Relaxed structures from a DFT study of H at the coincidence interface of Mo(110) with Ti-terminated TiN(111)

They can include metastable forms and reference structures, such as a clean host or a free molecule. Learned potentials proposed many of the starting structures, and made any amorphous part.

A periodic cell (HMo84N39Ti52), relaxed in r2SCAN with the first 40 atoms held:
176
Lattice="7.2762 2.5725 0 -1.819 12.8626 0 1.4082 1.3979 23.1221" pbc="T T T"
N 3.259 3.461 18.85
N 6.189 3.461 18.849
N 0.016 13.747 18.849
N 1.681 6.017 18.855
N 4.643 6.024 18.851
N 7.595 6.029 18.851
N 3.031 8.578 18.867
N 5.992 8.583 18.862
N 7.358 11.148 18.868
N 1.496 11.155 18.86
N 4.421 11.15 18.865
N 2.935 13.741 18.851
N 5.852 13.734 18.855
Ti 1.846 2.611 20.042
Ti 4.768 2.605 20.049
Ti 3.209 5.189 20.025
Ti 6.176 5.189 20.032
Ti 1.546 7.737 20.031
Ti 4.521 7.745 20.024
Ti 7.502 7.755 20.022
Ti 2.92 10.304 20.05
Ti 5.861 10.306 20.041
Ti -0.001 10.304 20.053
Ti 1.472 12.885 20.053
Ti 4.369 12.88 20.054
Ti 5.852 15.462 20.052
Mo 3.229 3.897 22.427
Mo 5.931 3.897 22.409
Mo 2.426 6.517 22.389
Mo 5.132 6.501 22.402
Mo 7.82 6.482 22.423
Mo 1.534 9.121 22.399
Mo 4.26 9.118 22.399
Mo 6.982 9.105 22.392
Mo 0.562 11.66 22.371
Mo 3.323 11.675 22.378
Mo 6.073 11.687 22.39
Mo -0.437 14.193 22.389
Mo 2.311 14.204 22.375
Mo 5.072 14.217 22.37
Mo 0.954 1.243 1.493
Mo 0.056 3.822 1.523
Mo 2.775 3.82 1.515
Mo 5.5 3.818 1.504
Mo 1.895 6.395 1.507
Mo 4.614 6.395 1.519
Mo 0.98 8.974 1.471
Mo 3.714 8.971 1.479
Mo 6.445 8.969 1.491
Mo 0.05 11.543 1.466
Mo 2.784 11.547 1.464
Mo 5.52 11.548 1.466
Mo 1.865 14.106 1.483
Mo 4.595 14.111 1.472
Mo 1.879 2.535 3.722
Mo 4.603 2.536 3.715
Mo 0.969 5.11 3.721
Mo 3.7 5.108 3.725
Mo 6.429 5.107 3.725
Mo 0.06 7.684 3.704
Mo 2.787 7.684 3.711
Mo 5.515 7.684 3.716
Mo -0.849 10.256 3.694
Mo 1.882 10.256 3.695
Mo 4.61 10.256 3.698
Mo 0.963 12.829 3.702
Mo 3.695 12.828 3.697
Mo 5.51 15.4 3.709
Mo 1.879 6.396 5.946
Mo 4.606 6.395 5.95
Mo 0.969 8.971 5.927
Mo 3.7 8.969 5.933
Mo 6.428 8.968 5.937
Mo 0.062 11.547 5.934
Mo 2.788 11.55 5.926
Mo 5.514 11.547 5.928
Mo 1.884 14.117 5.948
Mo 4.612 14.119 5.941
Mo 0.973 1.253 5.955
Mo 0.057 3.824 5.956
Mo 2.787 3.824 5.959
Mo 5.517 3.825 5.96
Mo 0.047 7.685 8.136
Mo 2.776 7.681 8.149
Mo -0.837 10.265 8.138
Mo 1.887 10.262 8.128
Mo 4.603 10.259 8.131
Mo 1.885 2.536 8.192
Mo 4.619 2.541 8.188
Mo 0.957 5.105 8.178
Mo 3.692 5.105 8.188
Mo 6.427 5.105 8.191
Mo 5.504 7.682 8.171
Mo 0.984 12.84 8.168
Mo 3.712 12.838 8.155
Mo 5.53 15.408 8.178
Mo 0.956 8.959 10.331
Mo 1.022 1.27 10.409
Mo 2.771 3.814 10.407
Mo 5.536 3.829 10.411
Mo 1.819 6.349 10.378
Mo 4.545 6.359 10.386
Mo 7.291 6.372 10.398
Mo 3.651 8.947 10.386
Mo 6.357 8.928 10.373
Mo 0.135 11.586 10.357
Mo 2.824 11.577 10.355
Mo 5.475 11.553 10.351
Mo 1.958 14.146 10.399
Mo 4.697 14.152 10.38
H 0.185 8.622 11.956
Ti 1.809 2.599 12.729
Ti 4.705 2.593 12.729
Ti 0.344 5.177 12.735
Ti 3.273 5.18 12.73
Ti 6.185 5.174 12.727
Ti 4.671 7.746 12.745
Ti 1.422 12.873 12.735
Ti 4.356 12.867 12.743
Ti 5.786 15.449 12.731
Ti 1.708 7.742 12.77
Ti 0.032 10.307 12.768
Ti 3.018 10.301 12.761
Ti 5.985 10.295 12.778
N 3.256 1.737 13.93
N 1.776 4.328 13.917
N 4.697 4.321 13.922
N 7.615 4.315 13.927
N 0.225 6.899 13.922
N 3.187 6.9 13.918
N 6.122 6.903 13.914
N 1.574 9.464 13.936
N 4.529 9.463 13.929
N 0.008 12.03 13.94
N 2.943 12.024 13.934
N 5.889 12.028 13.938
N 4.357 14.594 13.932
Ti 3.223 3.463 15.129
Ti 6.149 3.457 15.127
Ti 1.702 6.042 15.133
Ti 4.641 6.041 15.131
Ti 7.571 6.039 15.13
Ti 3.092 8.61 15.146
Ti 6.036 8.612 15.139
Ti 1.515 11.173 15.137
Ti 4.46 11.174 15.139
Ti -0.021 13.745 15.126
Ti 2.909 13.742 15.126
Ti 5.845 13.739 15.131
Ti 0.138 8.604 15.154
N 1.792 2.598 16.386
N 4.72 2.597 16.389
N 3.198 5.169 16.383
N 6.137 5.169 16.383
N 1.63 7.739 16.394
N 4.582 7.739 16.389
N 7.53 7.741 16.384
N 0.065 10.312 16.4
N 3.006 10.312 16.399
N 5.954 10.312 16.399
N 1.477 12.885 16.396
N 4.406 12.884 16.398
N 5.826 15.458 16.392
Ti 1.748 4.31 17.648
Ti 3.122 6.873 17.642
Ti 6.074 6.878 17.644
Ti 4.502 9.438 17.646
Ti 7.449 9.439 17.646
Ti 4.693 4.313 17.652
Ti 7.632 4.314 17.654
Ti 1.562 9.437 17.651
Ti 0.047 12.02 17.653
Ti 2.974 12.016 17.653
Ti 5.904 12.012 17.653
Ti 1.469 14.602 17.655
Ti 4.397 14.598 17.655

A periodic cell (HMo84N39Ti52), relaxed in r2SCAN with the first 40 atoms held:
176
Lattice="7.2762 2.5725 0 -1.819 12.8626 0 1.4082 1.3979 23.1221" pbc="T T T"
N 3.259 3.461 18.85
N 6.189 3.461 18.849
N 0.016 13.747 18.849
N 1.681 6.017 18.855
N 4.643 6.024 18.851
N 7.595 6.029 18.851
N 3.031 8.578 18.867
N 5.992 8.583 18.862
N 7.358 11.148 18.868
N 1.496 11.155 18.86
N 4.421 11.15 18.865
N 2.935 13.741 18.851
N 5.852 13.734 18.855
Ti 1.846 2.611 20.042
Ti 4.768 2.605 20.049
Ti 3.209 5.189 20.025
Ti 6.176 5.189 20.032
Ti 1.546 7.737 20.031
Ti 4.521 7.745 20.024
Ti 7.502 7.755 20.022
Ti 2.92 10.304 20.05
Ti 5.861 10.306 20.041
Ti -0.001 10.304 20.053
Ti 1.472 12.885 20.053
Ti 4.369 12.88 20.054
Ti 5.852 15.462 20.052
Mo 3.229 3.897 22.427
Mo 5.931 3.897 22.409
Mo 2.426 6.517 22.389
Mo 5.132 6.501 22.402
Mo 7.82 6.482 22.423
Mo 1.534 9.121 22.399
Mo 4.26 9.118 22.399
Mo 6.982 9.105 22.392
Mo 0.562 11.66 22.371
Mo 3.323 11.675 22.378
Mo 6.073 11.687 22.39
Mo -0.437 14.193 22.389
Mo 2.311 14.204 22.375
Mo 5.072 14.217 22.37
Mo 0.954 1.244 1.494
Mo 0.056 3.824 1.523
Mo 2.776 3.822 1.516
Mo 5.501 3.819 1.505
Mo 1.895 6.396 1.508
Mo 4.615 6.397 1.52
Mo 0.981 8.976 1.471
Mo 3.715 8.973 1.48
Mo 6.446 8.97 1.492
Mo 0.051 11.544 1.466
Mo 2.785 11.548 1.465
Mo 5.521 11.549 1.467
Mo 1.865 14.108 1.483
Mo 4.595 14.112 1.472
Mo 1.879 2.537 3.722
Mo 4.604 2.539 3.715
Mo 0.97 5.112 3.722
Mo 3.7 5.111 3.726
Mo 6.429 5.11 3.726
Mo 0.062 7.686 3.706
Mo 2.788 7.687 3.712
Mo 5.516 7.686 3.719
Mo -0.847 10.257 3.694
Mo 1.883 10.258 3.696
Mo 4.611 10.258 3.701
Mo 0.965 12.831 3.703
Mo 3.697 12.831 3.697
Mo 5.511 15.402 3.71
Mo 1.88 6.4 5.947
Mo 0.97 8.974 5.931
Mo 3.7 8.973 5.937
Mo 6.43 8.972 5.94
Mo 2.789 11.55 5.93
Mo 5.516 11.547 5.93
Mo 0.062 11.55 5.935
Mo 1.886 14.12 5.948
Mo 4.614 14.122 5.939
Mo 0.974 1.258 5.955
Mo 0.058 3.828 5.957
Mo 2.787 3.829 5.96
Mo 5.518 3.829 5.961
Mo 4.607 6.4 5.952
Mo 0.051 7.69 8.146
Mo -0.837 10.265 8.143
Mo 1.886 10.264 8.132
Mo 4.608 10.26 8.132
Mo 1.885 2.542 8.191
Mo 4.62 2.548 8.185
Mo 0.957 5.111 8.183
Mo 3.692 5.11 8.188
Mo 6.428 5.111 8.193
Mo 2.774 7.687 8.156
Mo 5.502 7.686 8.172
Mo 0.986 12.847 8.16
Mo 3.716 12.844 8.154
Mo 5.531 15.412 8.178
Mo 0.102 11.592 10.343
Mo 2.855 11.582 10.33
Mo 1.021 1.277 10.409
Mo 2.771 3.817 10.408
Mo 5.534 3.832 10.411
Mo 1.814 6.359 10.383
Mo 4.545 6.365 10.388
Mo 7.29 6.376 10.399
Mo 6.364 8.938 10.384
Mo 0.928 8.953 10.376
Mo 3.651 8.95 10.389
Mo 5.518 11.56 10.37
Mo 1.956 14.153 10.391
Mo 4.69 14.157 10.381
H 1.475 11.173 11.718
Ti 1.811 2.598 12.729
Ti 4.705 2.593 12.728
Ti 0.349 5.178 12.734
Ti 3.276 5.179 12.729
Ti 6.187 5.175 12.727
Ti 4.677 7.75 12.744
Ti 1.425 12.868 12.744
Ti 4.358 12.869 12.748
Ti 5.782 15.452 12.731
Ti 1.708 7.744 12.755
Ti 0.033 10.288 12.774
Ti 3.022 10.292 12.775
Ti 6.007 10.305 12.761
N 3.257 1.739 13.931
N 1.777 4.327 13.917
N 4.698 4.322 13.922
N 7.616 4.314 13.927
N 0.229 6.901 13.914
N 3.182 6.905 13.912
N 6.124 6.904 13.913
N 1.576 9.458 13.937
N 4.542 9.467 13.923
N 0.007 12.02 13.938
N 2.95 12.021 13.94
N 5.885 12.023 13.937
N 4.358 14.593 13.934
Ti 3.223 3.464 15.128
Ti 6.148 3.458 15.127
Ti 1.703 6.043 15.133
Ti 4.64 6.043 15.13
Ti 7.572 6.038 15.129
Ti 0.14 8.604 15.14
Ti 3.09 8.607 15.141
Ti 6.039 8.614 15.136
Ti 1.515 11.167 15.142
Ti 4.465 11.171 15.142
Ti -0.02 13.743 15.127
Ti 2.91 13.741 15.127
Ti 5.846 13.74 15.133
N 1.792 2.597 16.385
N 4.72 2.596 16.388
N 3.199 5.169 16.383
N 6.137 5.17 16.383
N 1.63 7.739 16.393
N 4.582 7.74 16.387
N 7.531 7.74 16.384
N 0.066 10.31 16.401
N 3.009 10.31 16.401
N 5.957 10.311 16.397
N 1.477 12.884 16.396
N 4.406 12.883 16.398
N 5.827 15.458 16.392
Ti 1.748 4.31 17.648
Ti 3.123 6.872 17.643
Ti 6.074 6.879 17.643
Ti 4.502 9.436 17.648
Ti 7.448 9.439 17.645
Ti 4.693 4.313 17.651
Ti 7.632 4.314 17.654
Ti 1.563 9.436 17.651
Ti 0.048 12.021 17.655
Ti 2.974 12.016 17.654
Ti 5.905 12.012 17.652
Ti 1.469 14.602 17.655
Ti 4.398 14.598 17.655

A periodic cell (HMo84N39Ti52), relaxed in r2SCAN with the first 40 atoms held:
176
Lattice="7.2762 2.5725 0 -1.819 12.8626 0 1.4082 1.3979 23.1221" pbc="T T T"
N 3.259 3.461 18.85
N 6.189 3.461 18.849
N 0.016 13.747 18.849
N 1.681 6.017 18.855
N 4.643 6.024 18.851
N 7.595 6.029 18.851
N 3.031 8.578 18.867
N 5.992 8.583 18.862
N 7.358 11.148 18.868
N 1.496 11.155 18.86
N 4.421 11.15 18.865
N 2.935 13.741 18.851
N 5.852 13.734 18.855
Ti 1.846 2.611 20.042
Ti 4.768 2.605 20.049
Ti 3.209 5.189 20.025
Ti 6.176 5.189 20.032
Ti 1.546 7.737 20.031
Ti 4.521 7.745 20.024
Ti 7.502 7.755 20.022
Ti 2.92 10.304 20.05
Ti 5.861 10.306 20.041
Ti -0.001 10.304 20.053
Ti 1.472 12.885 20.053
Ti 4.369 12.88 20.054
Ti 5.852 15.462 20.052
Mo 3.229 3.897 22.427
Mo 5.931 3.897 22.409
Mo 2.426 6.517 22.389
Mo 5.132 6.501 22.402
Mo 7.82 6.482 22.423
Mo 1.534 9.121 22.399
Mo 4.26 9.118 22.399
Mo 6.982 9.105 22.392
Mo 0.562 11.66 22.371
Mo 3.323 11.675 22.378
Mo 6.073 11.687 22.39
Mo -0.437 14.193 22.389
Mo 2.311 14.204 22.375
Mo 5.072 14.217 22.37
Mo 0.953 1.242 1.494
Mo 0.055 3.821 1.523
Mo 2.775 3.82 1.516
Mo 5.5 3.817 1.504
Mo 1.893 6.394 1.508
Mo 4.614 6.394 1.52
Mo 0.979 8.973 1.472
Mo 3.713 8.97 1.48
Mo 6.444 8.968 1.493
Mo 0.05 11.542 1.466
Mo 2.784 11.545 1.465
Mo 5.519 11.547 1.467
Mo 1.864 14.106 1.483
Mo 4.594 14.109 1.472
Mo 1.877 2.532 3.721
Mo 4.602 2.534 3.715
Mo 0.967 5.108 3.723
Mo 3.698 5.106 3.725
Mo 6.427 5.105 3.725
Mo 0.059 7.682 3.706
Mo 2.785 7.682 3.712
Mo 5.513 7.681 3.718
Mo -0.85 10.253 3.696
Mo 1.879 10.253 3.698
Mo 4.608 10.254 3.701
Mo 0.963 12.825 3.703
Mo 3.694 12.826 3.697
Mo 5.509 15.397 3.709
Mo 1.875 6.392 5.946
Mo 0.966 8.968 5.933
Mo 3.697 8.967 5.936
Mo 6.425 8.967 5.941
Mo 0.058 11.542 5.936
Mo 2.784 11.542 5.931
Mo 5.512 11.543 5.93
Mo 1.883 14.111 5.948
Mo 4.61 14.113 5.942
Mo 0.972 1.249 5.955
Mo 0.054 3.82 5.956
Mo 2.784 3.821 5.959
Mo 5.516 3.821 5.959
Mo 4.603 6.392 5.952
Mo 0.041 7.683 8.144
Mo -0.84 10.258 8.144
Mo 1.881 10.257 8.135
Mo 4.597 10.255 8.136
Mo 1.884 2.53 8.19
Mo 4.617 2.535 8.186
Mo 0.953 5.1 8.178
Mo 3.688 5.095 8.181
Mo 6.427 5.099 8.19
Mo 2.768 7.679 8.152
Mo 5.499 7.679 8.17
Mo 0.981 12.833 8.168
Mo 3.71 12.832 8.157
Mo 5.528 15.403 8.178
Mo 1.025 1.269 10.408
Mo 2.775 3.811 10.404
Mo 5.541 3.82 10.411
Mo 1.788 6.349 10.366
Mo 4.582 6.337 10.369
Mo 7.298 6.37 10.399
Mo 6.358 8.937 10.383
Mo 0.901 8.971 10.386
Mo 3.63 8.96 10.382
Mo 0.125 11.579 10.362
Mo 2.814 11.575 10.358
Mo 5.495 11.554 10.372
Mo 1.957 14.143 10.399
Mo 4.691 14.15 10.381
H 3.254 7.258 11.428
Ti 1.812 2.6 12.728
Ti 4.706 2.594 12.73
Ti 0.352 5.181 12.738
Ti 3.277 5.178 12.732
Ti 6.188 5.176 12.729
Ti 1.423 12.875 12.737
Ti 4.359 12.869 12.746
Ti 5.787 15.451 12.73
Ti 1.693 7.752 12.771
Ti 4.692 7.754 12.761
Ti 0.041 10.295 12.756
Ti 3.023 10.299 12.765
Ti 6.006 10.309 12.76
N 3.258 1.737 13.931
N 1.779 4.329 13.918
N 4.7 4.323 13.922
N 7.618 4.315 13.927
N 0.227 6.902 13.919
N 3.182 6.909 13.918
N 6.13 6.903 13.918
N 1.576 9.468 13.933
N 4.541 9.472 13.924
N 0.01 12.021 13.933
N 2.946 12.024 13.933
N 5.893 12.029 13.932
N 4.359 14.595 13.932
Ti 3.226 3.463 15.128
Ti 6.15 3.458 15.127
Ti 1.705 6.045 15.138
Ti 4.641 6.044 15.131
Ti 7.575 6.041 15.13
Ti 0.139 8.608 15.141
Ti 3.091 8.612 15.145
Ti 6.04 8.618 15.139
Ti 1.515 11.17 15.134
Ti 4.465 11.173 15.139
Ti -0.018 13.743 15.126
Ti 2.912 13.741 15.127
Ti 5.848 13.741 15.129
N 1.794 2.598 16.385
N 4.721 2.597 16.389
N 3.2 5.17 16.383
N 6.138 5.171 16.382
N 1.631 7.742 16.394
N 4.583 7.741 16.389
N 7.533 7.741 16.386
N 0.066 10.313 16.4
N 3.009 10.314 16.4
N 5.956 10.314 16.398
N 1.477 12.885 16.396
N 4.407 12.884 16.398
N 5.827 15.459 16.392
Ti 1.749 4.31 17.649
Ti 3.123 6.873 17.643
Ti 6.075 6.879 17.644
Ti 1.563 9.438 17.65
Ti 4.503 9.437 17.648
Ti 7.449 9.441 17.644
Ti 4.693 4.313 17.652
Ti 7.632 4.314 17.655
Ti 0.048 12.021 17.654
Ti 2.974 12.016 17.652
Ti 5.904 12.013 17.652
Ti 1.47 14.602 17.655
Ti 4.398 14.598 17.654

A periodic cell (HMo84N39Ti52), relaxed in r2SCAN with the first 40 atoms held:
176
Lattice="7.2762 2.5725 0 -1.819 12.8626 0 1.4082 1.3979 23.1221" pbc="T T T"
N 3.259 3.461 18.85
N 6.189 3.461 18.849
N 0.016 13.747 18.849
N 1.681 6.017 18.855
N 4.643 6.024 18.851
N 7.595 6.029 18.851
N 3.031 8.578 18.867
N 5.992 8.583 18.862
N 7.358 11.148 18.868
N 1.496 11.155 18.86
N 4.421 11.15 18.865
N 2.935 13.741 18.851
N 5.852 13.734 18.855
Ti 1.846 2.611 20.042
Ti 4.768 2.605 20.049
Ti 3.209 5.189 20.025
Ti 6.176 5.189 20.032
Ti 1.546 7.737 20.031
Ti 4.521 7.745 20.024
Ti 7.502 7.755 20.022
Ti 2.92 10.304 20.05
Ti 5.861 10.306 20.041
Ti -0.001 10.304 20.053
Ti 1.472 12.885 20.053
Ti 4.369 12.88 20.054
Ti 5.852 15.462 20.052
Mo 3.229 3.897 22.427
Mo 5.931 3.897 22.409
Mo 2.426 6.517 22.389
Mo 5.132 6.501 22.402
Mo 7.82 6.482 22.423
Mo 1.534 9.121 22.399
Mo 4.26 9.118 22.399
Mo 6.982 9.105 22.392
Mo 0.562 11.66 22.371
Mo 3.323 11.675 22.378
Mo 6.073 11.687 22.39
Mo -0.437 14.193 22.389
Mo 2.311 14.204 22.375
Mo 5.072 14.217 22.37
Mo 0.947 1.241 1.494
Mo 0.049 3.82 1.524
Mo 2.768 3.818 1.516
Mo 5.493 3.816 1.505
Mo 1.887 6.392 1.508
Mo 4.607 6.393 1.52
Mo 0.973 8.972 1.472
Mo 3.707 8.97 1.48
Mo 6.438 8.966 1.493
Mo 0.044 11.54 1.466
Mo 2.778 11.544 1.464
Mo 5.514 11.545 1.467
Mo 1.858 14.104 1.482
Mo 4.588 14.108 1.472
Mo 1.866 2.531 3.722
Mo 4.59 2.532 3.716
Mo 0.956 5.106 3.723
Mo 3.686 5.104 3.726
Mo 6.415 5.103 3.725
Mo 0.047 7.68 3.706
Mo 2.773 7.68 3.712
Mo 5.502 7.68 3.719
Mo -0.862 10.252 3.696
Mo 1.868 10.252 3.697
Mo 4.597 10.253 3.701
Mo 0.951 12.824 3.702
Mo 3.683 12.824 3.697
Mo 5.498 15.396 3.709
Mo 1.859 6.39 5.949
Mo 0.95 8.966 5.932
Mo 3.679 8.965 5.936
Mo 6.407 8.962 5.941
Mo 0.04 11.54 5.935
Mo 2.766 11.542 5.929
Mo 5.495 11.54 5.93
Mo 1.866 14.11 5.948
Mo 4.592 14.112 5.941
Mo 0.955 1.246 5.954
Mo 0.038 3.818 5.957
Mo 2.768 3.818 5.96
Mo 5.499 3.819 5.96
Mo 4.585 6.39 5.951
Mo 0.019 7.679 8.139
Mo -0.862 10.256 8.142
Mo 1.855 10.253 8.136
Mo 4.572 10.253 8.131
Mo 1.863 2.53 8.191
Mo 4.596 2.534 8.187
Mo 0.931 5.094 8.178
Mo 3.669 5.097 8.19
Mo 6.404 5.098 8.191
Mo 2.744 7.677 8.161
Mo 5.473 7.671 8.171
Mo 0.959 12.831 8.166
Mo 3.688 12.831 8.154
Mo 5.507 15.402 8.177
Mo 1.003 1.268 10.408
Mo 2.755 3.808 10.409
Mo 5.518 3.827 10.411
Mo 1.809 6.336 10.371
Mo 4.523 6.355 10.39
Mo 7.27 6.366 10.398
Mo 3.601 8.944 10.388
Mo 6.294 8.912 10.357
Mo 0.883 8.967 10.384
Mo 0.094 11.578 10.361
Mo 2.778 11.566 10.356
Mo 5.445 11.555 10.37
Mo 1.934 14.141 10.397
Mo 4.665 14.148 10.378
H 0.442 7.251 11.403
Ti 1.81 2.596 12.729
Ti 4.706 2.591 12.729
Ti 0.357 5.177 12.736
Ti 3.281 5.177 12.732
Ti 6.189 5.174 12.727
Ti 4.694 7.751 12.743
Ti 1.427 12.872 12.738
Ti 4.368 12.867 12.747
Ti 5.788 15.45 12.731
Ti 1.749 7.753 12.783
Ti 0.058 10.293 12.761
Ti 3.039 10.3 12.76
Ti 6.019 10.31 12.763
N 3.26 1.735 13.931
N 1.783 4.327 13.919
N 4.703 4.319 13.924
N 7.619 4.313 13.928
N 0.243 6.904 13.919
N 3.2 6.901 13.92
N 6.132 6.903 13.914
N 1.589 9.467 13.933
N 4.555 9.47 13.92
N 0.015 12.02 13.933
N 2.953 12.024 13.932
N 5.904 12.031 13.933
N 4.363 14.593 13.932
Ti 3.227 3.461 15.129
Ti 6.153 3.456 15.127
Ti 1.709 6.043 15.136
Ti 4.648 6.043 15.132
Ti 7.578 6.038 15.129
Ti 0.148 8.606 15.145
Ti 3.103 8.614 15.145
Ti 6.047 8.617 15.138
Ti 1.524 11.169 15.135
Ti 4.473 11.175 15.137
Ti -0.015 13.742 15.126
Ti 2.916 13.74 15.127
Ti 5.853 13.74 15.13
N 1.796 2.597 16.386
N 4.723 2.596 16.389
N 3.204 5.169 16.383
N 6.141 5.169 16.384
N 1.637 7.741 16.394
N 4.59 7.74 16.389
N 7.536 7.74 16.384
N 0.071 10.313 16.4
N 3.014 10.314 16.4
N 5.962 10.313 16.397
N 1.48 12.885 16.396
N 4.411 12.884 16.398
N 5.829 15.457 16.392
Ti 1.75 4.31 17.649
Ti 3.125 6.874 17.643
Ti 6.077 6.878 17.645
Ti 4.506 9.438 17.646
Ti 7.451 9.44 17.645
Ti 4.695 4.313 17.652
Ti 7.633 4.314 17.655
Ti 1.565 9.438 17.651
Ti 0.049 12.021 17.654
Ti 2.976 12.016 17.652
Ti 5.906 12.012 17.651
Ti 1.471 14.602 17.656
Ti 4.399 14.598 17.654

A periodic cell (HMo84N39Ti52), relaxed in r2SCAN with the first 40 atoms held:
176
Lattice="7.2762 2.5725 0 -1.819 12.8626 0 1.4082 1.3979 23.1221" pbc="T T T"
N 3.259 3.461 18.85
N 6.189 3.461 18.849
N 0.016 13.747 18.849
N 1.681 6.017 18.855
N 4.643 6.024 18.851
N 7.595 6.029 18.851
N 3.031 8.578 18.867
N 5.992 8.583 18.862
N 7.358 11.148 18.868
N 1.496 11.155 18.86
N 4.421 11.15 18.865
N 2.935 13.741 18.851
N 5.852 13.734 18.855
Ti 1.846 2.611 20.042
Ti 4.768 2.605 20.049
Ti 3.209 5.189 20.025
Ti 6.176 5.189 20.032
Ti 1.546 7.737 20.031
Ti 4.521 7.745 20.024
Ti 7.502 7.755 20.022
Ti 2.92 10.304 20.05
Ti 5.861 10.306 20.041
Ti -0.001 10.304 20.053
Ti 1.472 12.885 20.053
Ti 4.369 12.88 20.054
Ti 5.852 15.462 20.052
Mo 3.229 3.897 22.427
Mo 5.931 3.897 22.409
Mo 2.426 6.517 22.389
Mo 5.132 6.501 22.402
Mo 7.82 6.482 22.423
Mo 1.534 9.121 22.399
Mo 4.26 9.118 22.399
Mo 6.982 9.105 22.392
Mo 0.562 11.66 22.371
Mo 3.323 11.675 22.378
Mo 6.073 11.687 22.39
Mo -0.437 14.193 22.389
Mo 2.311 14.204 22.375
Mo 5.072 14.217 22.37
Mo 0.947 1.243 1.493
Mo 0.049 3.823 1.523
Mo 2.768 3.821 1.516
Mo 5.493 3.819 1.504
Mo 1.888 6.395 1.507
Mo 4.607 6.396 1.52
Mo 0.974 8.975 1.472
Mo 3.708 8.972 1.48
Mo 6.438 8.969 1.493
Mo 0.044 11.543 1.466
Mo 2.779 11.547 1.465
Mo 5.515 11.548 1.466
Mo 1.858 14.107 1.482
Mo 4.588 14.111 1.472
Mo 1.866 2.537 3.72
Mo 4.591 2.538 3.715
Mo 0.956 5.112 3.723
Mo 3.687 5.111 3.726
Mo 6.416 5.109 3.725
Mo 0.049 7.686 3.707
Mo 2.774 7.686 3.713
Mo 5.502 7.686 3.718
Mo -0.86 10.256 3.695
Mo 1.87 10.257 3.697
Mo 4.598 10.257 3.701
Mo 0.952 12.829 3.702
Mo 3.684 12.829 3.696
Mo 5.498 15.402 3.708
Mo 1.86 6.399 5.948
Mo 0.95 8.973 5.934
Mo 3.681 8.971 5.937
Mo 6.41 8.972 5.943
Mo 0.043 11.547 5.934
Mo 2.768 11.546 5.93
Mo 5.497 11.546 5.93
Mo 1.866 14.119 5.945
Mo 4.593 14.12 5.939
Mo 0.955 1.256 5.953
Mo 0.038 3.829 5.957
Mo 2.767 3.829 5.959
Mo 5.498 3.829 5.958
Mo 4.586 6.4 5.953
Mo 0.024 7.687 8.146
Mo -0.863 10.264 8.14
Mo 1.86 10.259 8.136
Mo 4.58 10.261 8.139
Mo 3.685 12.838 8.148
Mo 1.863 2.543 8.188
Mo 4.592 2.546 8.18
Mo 0.934 5.111 8.183
Mo 3.669 5.109 8.189
Mo 6.403 5.111 8.19
Mo 2.748 7.688 8.162
Mo 5.477 7.685 8.175
Mo 0.96 12.843 8.162
Mo 5.507 15.417 8.166
Mo 0.11 11.582 10.344
Mo 4.62 14.167 10.343
Mo 0.995 1.277 10.398
Mo 2.747 3.818 10.407
Mo 5.509 3.839 10.409
Mo 1.784 6.36 10.383
Mo 4.519 6.365 10.39
Mo 7.267 6.377 10.4
Mo 3.61 8.946 10.39
Mo 6.336 8.934 10.385
Mo 0.899 8.961 10.391
Mo 5.466 11.537 10.361
Mo 2.784 11.57 10.356
Mo 1.922 14.148 10.393
H 5.89 13.731 11.734
Ti 1.809 2.594 12.727
Ti 4.703 2.592 12.728
Ti 0.355 5.177 12.733
Ti 3.279 5.175 12.727
Ti 6.188 5.172 12.728
Ti 4.687 7.747 12.743
Ti 1.432 12.87 12.741
Ti 5.795 15.444 12.741
Ti 1.724 7.742 12.754
Ti 0.076 10.28 12.784
Ti 3.044 10.297 12.761
Ti 6.023 10.307 12.759
Ti 4.371 12.864 12.76
N 3.261 1.733 13.931
N 1.781 4.324 13.918
N 4.702 4.318 13.923
N 7.619 4.315 13.927
N 0.239 6.9 13.914
N 3.191 6.903 13.912
N 6.129 6.902 13.914
N 1.595 9.458 13.934
N 4.554 9.467 13.92
N 0.023 12.017 13.942
N 2.952 12.019 13.934
N 5.909 12.024 13.941
N 4.364 14.592 13.934
Ti 3.226 3.46 15.127
Ti 6.153 3.455 15.127
Ti 1.709 6.042 15.132
Ti 4.645 6.039 15.13
Ti 7.575 6.037 15.128
Ti 0.148 8.6 15.145
Ti 3.099 8.609 15.139
Ti 6.044 8.612 15.136
Ti 1.528 11.169 15.14
Ti 4.474 11.173 15.137
Ti -0.014 13.742 15.127
Ti 2.917 13.74 15.129
Ti 5.857 13.738 15.139
N 1.795 2.596 16.385
N 4.723 2.596 16.388
N 3.202 5.168 16.383
N 6.14 5.169 16.383
N 1.637 7.738 16.393
N 4.587 7.739 16.387
N 7.535 7.739 16.384
N 0.073 10.31 16.402
N 3.016 10.311 16.4
N 5.961 10.311 16.397
N 1.481 12.884 16.396
N 4.411 12.883 16.399
N 5.83 15.457 16.393
Ti 1.749 4.31 17.647
Ti 3.124 6.873 17.642
Ti 6.077 6.878 17.644
Ti 4.506 9.436 17.647
Ti 7.451 9.439 17.644
Ti 4.695 4.312 17.651
Ti 7.633 4.313 17.654
Ti 1.565 9.436 17.651
Ti 0.05 12.02 17.655
Ti 2.977 12.016 17.653
Ti 5.906 12.011 17.653
Ti 1.472 14.602 17.656
Ti 4.399 14.598 17.656
